Relaxed structures: I41/amd Sn(100) on Fm-3m Al(110)

6 cells of Sn(100) on 10 of Al(110), with [001] along [1-1-2]; the film is strained by +2.0% and −1.6% in the plane and +0.4% along its normal. The learned potential PET-MAD placed the film on the substrate, for up to three pairs of terminations. DFT then relaxed up to 6 Å on each side of the interface, with the rest of the substrate held and the rest of the film rigid, and the same atoms of each slab alone.

The interface (Al90Sn48), relaxed in r2SCAN+rVV10:
138
Lattice="5.6254 7.9555 0 -11.2508 3.9777 0 0 0 35.84" pbc="T T F"
Al 0 0.001 6.66
Al -8.438 3.978 6.66
Al -5.626 3.978 6.66
Al -2.813 3.978 6.66
Al 0 3.978 6.66
Al 2.812 3.978 6.66
Al -5.626 7.956 6.66
Al -2.813 7.956 6.66
Al 0 7.956 6.66
Al 2.812 7.956 6.66
Al -4.22 1.988 7.979
Al -1.407 1.988 7.979
Al 1.405 1.988 7.979
Al -7.033 5.965 7.979
Al -4.22 5.965 7.979
Al -1.407 5.965 7.979
Al 1.406 5.965 7.979
Al 4.218 5.965 7.979
Al -4.22 9.943 7.979
Al -1.407 9.943 7.979
Al -11.25 3.976 9.452
Al -8.437 3.976 9.452
Al -5.624 3.976 9.452
Al -2.812 3.976 9.452
Al 0.001 3.976 9.452
Al -8.437 7.954 9.452
Al -5.624 7.954 9.452
Al -2.812 7.954 9.452
Al 0.001 7.954 9.452
Al 2.814 7.954 9.452
Al -4.218 1.987 10.822
Al -1.405 1.987 10.822
Al -9.843 5.965 10.822
Al -7.031 5.965 10.822
Al -4.218 5.965 10.822
Al -1.405 5.965 10.822
Al 1.407 5.965 10.822
Al -7.031 9.943 10.822
Al -4.218 9.943 10.822
Al -1.405 9.943 10.822
Al 0 0 12.262
Al -8.438 3.978 12.262
Al -5.625 3.978 12.262
Al -2.813 3.978 12.262
Al 0 3.978 12.262
Al 2.813 3.978 12.262
Al -5.625 7.955 12.262
Al -2.813 7.955 12.262
Al 0 7.955 12.262
Al 2.813 7.955 12.262
Al -4.22 1.989 13.691
Al -1.401 1.99 13.696
Al -9.833 5.965 13.682
Al -7.019 5.96 13.672
Al -4.211 5.953 13.678
Al -1.401 5.958 13.684
Al 1.408 5.974 13.684
Al 4.216 5.981 13.681
Al -1.413 9.946 13.679
Al -4.227 9.954 13.676
Al 2.811 3.982 15.022
Al -2.806 7.949 15.017
Al -5.619 7.959 15.013
Al -0.005 0.014 15.084
Al -8.434 3.977 15.068
Al -5.615 3.969 15.074
Al -2.8 3.966 15.081
Al 0.004 3.975 15.059
Al 0.006 7.96 15.053
Al 2.814 7.968 15.08
Al -4.219 2 16.546
Al -9.819 5.945 16.53
Al -7.004 5.942 16.504
Al -4.203 5.929 16.519
Al -1.389 5.948 16.518
Al 1.409 5.986 16.514
Al 4.214 6.004 16.519
Al -4.229 9.975 16.524
Al -1.426 9.969 16.518
Al -1.39 1.982 16.568
Al -5.624 7.952 17.737
Al -2.819 7.955 17.747
Al -8.394 7.958 17.757
Al 0.052 3.933 17.886
Al -0.038 7.996 17.86
Al -5.641 3.931 17.965
Al -11.227 3.987 17.995
Al -8.42 4.004 17.951
Al -2.794 3.954 17.983
Al 2.812 8.01 17.978
Sn -2.767 2.064 20.243
Sn -0.505 10.085 20.238
Sn 0.309 1.736 20.274
Sn -0.937 4.914 20.334
Sn -4.36 4.993 20.32
Sn -7.498 5.516 20.277
Sn 4.228 6.725 20.293
Sn 1.088 7.3 20.344
Sn -3.65 10.616 20.317
Sn 2.206 4.238 20.403
Sn -2.499 7.554 20.424
Sn -5.532 8.037 20.447
Sn -2.975 1.811 23.217
Sn 0.627 1.862 23.235
Sn -5.935 2.55 23.204
Sn -7.667 5.061 23.227
Sn 4.368 7.247 23.237
Sn -1.093 4.393 23.257
Sn 2.514 4.573 23.302
Sn -4.052 5.162 23.278
Sn 0.767 7.112 23.286
Sn -5.819 7.686 23.316
Sn -2.177 7.917 23.302
Sn -3.93 10.442 23.272
Sn 0.304 1.452 26.187
Sn -2.663 2.228 26.19
Sn 2.179 4.104 26.187
Sn -4.384 4.766 26.187
Sn -0.788 4.88 26.19
Sn -7.351 5.543 26.19
Sn 4.054 6.755 26.187
Sn -2.509 7.418 26.187
Sn 1.087 7.532 26.19
Sn -5.476 8.195 26.19
Sn -0.634 10.07 26.187
Sn -3.6 10.847 26.19
Sn 0.554 1.815 29.139
Sn -2.931 1.859 29.146
Sn -6.009 2.478 29.139
Sn -1.056 4.511 29.146
Sn 2.429 4.467 29.139
Sn -4.134 5.13 29.139
Sn -7.619 5.174 29.146
Sn 4.304 7.119 29.139
Sn 0.819 7.163 29.146
Sn -5.744 7.826 29.146
Sn -2.259 7.782 29.139
Sn -3.869 10.478 29.146

The strained slab of I41/amd Sn(100) alone (Sn48), relaxed in r2SCAN+rVV10:
48
Lattice="5.6254 7.9555 0 -11.2508 3.9777 0 0 0 22.4" pbc="T T F"
Sn 0.345 1.512 6.843
Sn -2.675 2.183 6.844
Sn 2.22 4.163 6.842
Sn -4.345 4.824 6.843
Sn -0.8 4.835 6.845
Sn -7.364 5.497 6.845
Sn 4.095 6.815 6.843
Sn -2.47 7.476 6.843
Sn 1.075 7.487 6.844
Sn -5.489 8.149 6.844
Sn -0.595 10.127 6.843
Sn -3.614 10.801 6.844
Sn 0.545 1.756 9.725
Sn -2.88 1.939 9.726
Sn -6.018 2.417 9.724
Sn 2.421 4.407 9.724
Sn -1.005 4.591 9.726
Sn -4.143 5.07 9.724
Sn -7.567 5.253 9.726
Sn 4.295 7.059 9.725
Sn 0.871 7.242 9.726
Sn -2.268 7.721 9.724
Sn -5.692 7.905 9.726
Sn -3.817 10.557 9.726
Sn 0.32 1.457 12.663
Sn -2.646 2.234 12.666
Sn 2.195 4.109 12.663
Sn -4.368 4.772 12.663
Sn -0.771 4.886 12.666
Sn -7.334 5.549 12.666
Sn 4.07 6.761 12.663
Sn -2.493 7.424 12.663
Sn 1.104 7.538 12.666
Sn -5.459 8.201 12.666
Sn -0.617 10.076 12.663
Sn -3.584 10.852 12.666
Sn 0.571 1.821 15.615
Sn -2.915 1.865 15.622
Sn -5.992 2.484 15.615
Sn -1.04 4.517 15.622
Sn 2.446 4.473 15.615
Sn -4.117 5.136 15.615
Sn -7.603 5.18 15.622
Sn 4.321 7.125 15.615
Sn 0.835 7.169 15.622
Sn -5.728 7.832 15.622
Sn -2.242 7.788 15.615
Sn -3.853 10.483 15.622
